Relaxed surfaces of HfBiNi (F-43m)

Miller indices refer to the conventional cell with roughly a = 6.2 Å. A slab's termination, or an adsorbate's site, needn't be the most stable one. Unless it was free, the lattice is the bulk crystal's, which may come from another functional.

A (111) slab (4 Bi, 4 Hf and 4 Ni atoms), relaxed in r2SCAN+rVV10 with the first 6 atoms held:
12
Lattice="4.3758 0 0 -2.1879 3.7896 0 0 0 27.5049" pbc="T T F"
Bi 2.188 1.263 11.073
Ni 0 0 11.966
Hf 0 2.526 12.859
Bi 0 0 14.646
Ni 0 2.526 15.539
Hf 2.188 1.263 16.432
Bi 0 2.526 7.355
Ni 2.188 1.263 8.48
Hf 0 0 9.185
Bi 0 2.526 18.202
Ni 2.188 1.263 19.158
Hf 0 0 19.861

A (110) slab (7 Bi, 7 Hf and 7 Ni atoms), relaxed in r2SCAN+rVV10:
21
Lattice="4.3758 0 0 0 6.1883 0 0 0 28.1274" pbc="T T F"
Bi 0 3.155 7.251
Hf 0 0.063 7.601
Ni 2.188 1.504 7.652
Hf 2.188 3.075 9.615
Ni 0 4.627 9.683
Bi 2.188 6.159 9.726
Bi 0 3.087 11.843
Hf 0 0.005 11.889
Ni 2.188 1.552 11.886
Hf 2.188 3.087 14.064
Ni 0 4.614 14.064
Bi 2.188 6.178 14.064
Hf 0 0.005 16.238
Ni 2.188 1.552 16.241
Bi 0 3.087 16.285
Ni 0 4.627 18.444
Bi 2.188 6.159 18.402
Hf 2.188 3.075 18.512
Hf 0 0.063 20.526
Ni 2.188 1.504 20.475
Bi 0 3.155 20.876

A (311) slab (16 Bi, 16 Hf and 16 Ni atoms), relaxed in r2SCAN+rVV10 with the first 20 atoms held:
48
Lattice="7.5791 0 0 2.5264 8.379 0 0 0 29.4603" pbc="T T F"
Bi 6.316 0.381 11.698
Bi 7.579 4.57 11.698
Hf 1.263 1.904 12.631
Hf 2.526 6.094 12.631
Ni 6.316 2.666 13.098
Ni 7.579 6.856 13.098
Bi 3.79 3.428 13.564
Bi 5.053 7.617 13.564
Hf 5.053 0.762 14.497
Hf 6.316 4.951 14.497
Ni 2.526 1.523 14.963
Ni 3.79 5.713 14.963
Bi 7.579 2.285 15.43
Bi 8.842 6.475 15.43
Hf 2.526 3.809 16.363
Hf 3.79 7.998 16.363
Ni 6.316 0.381 16.829
Ni 7.579 4.57 16.829
Bi 3.79 1.143 17.296
Bi 5.053 5.332 17.296
Ni 0.874 2.022 7.772
Bi 5.975 2.769 7.772
Ni 2.136 6.212 7.776
Bi 7.239 6.957 7.774
Hf 7.364 0.067 8.943
Hf 8.626 4.253 8.942
Ni 5.014 0.774 9.498
Ni 6.277 4.962 9.498
Bi 2.517 1.526 9.665
Bi 3.781 5.716 9.667
Hf 5.018 3.056 10.739
Hf 6.281 7.247 10.74
Ni 2.5 3.816 11.226
Ni 3.763 8.007 11.226
Hf 7.589 6.895 18.307
Ni 3.675 3.455 18.541
Ni 5.142 7.575 18.656
Hf 6.024 2.71 19.016
Bi 1.29 4.205 19.147
Bi 2.709 8.252 19.235
Hf 3.004 1.663 20.224
Hf 4.184 5.239 20.213
Ni 8.726 6.498 20.468
Ni 7.937 2.164 20.587
Bi 6.26 7.231 21.195
Hf 6.003 0.856 21.413
Hf 7.039 4.279 21.461
Bi 4.423 3.211 22.381

A (331) slab (10 Bi, 10 Hf and 10 Ni atoms), relaxed in r2SCAN+rVV10 with the first 12 atoms held:
30
Lattice="4.3758 0 0 2.1879 9.5368 0 0 0 28.4871" pbc="T T F"
Bi 4.376 4.016 11.759
Ni 2.188 2.51 12.114
Hf 4.376 1.004 12.469
Bi 2.188 7.529 13.179
Ni 4.376 6.023 13.534
Hf 2.188 4.517 13.889
Bi 2.188 1.506 14.598
Ni 0 0 14.953
Hf 4.376 8.031 15.308
Bi 4.376 5.019 16.018
Ni 2.188 3.514 16.373
Hf 4.376 2.008 16.728
Bi 4.376 3.046 7.347
Ni 2.188 1.517 8.073
Hf 4.376 0.124 8.288
Bi 2.188 6.6 8.682
Ni 4.376 5.041 9.339
Hf 2.188 3.579 9.57
Bi 2.188 0.493 10.388
Ni 2.188 8.521 10.709
Hf 4.376 6.993 10.981
Bi 2.188 8.509 17.44
Ni 4.376 7.023 17.811
Hf 2.188 5.512 18.199
Bi 2.188 2.432 18.806
Ni 4.376 0.912 19.245
Hf 4.376 8.987 19.559
Ni 2.188 4.426 20.469
Bi 4.376 6.105 20.504
Hf 4.376 3.061 20.742
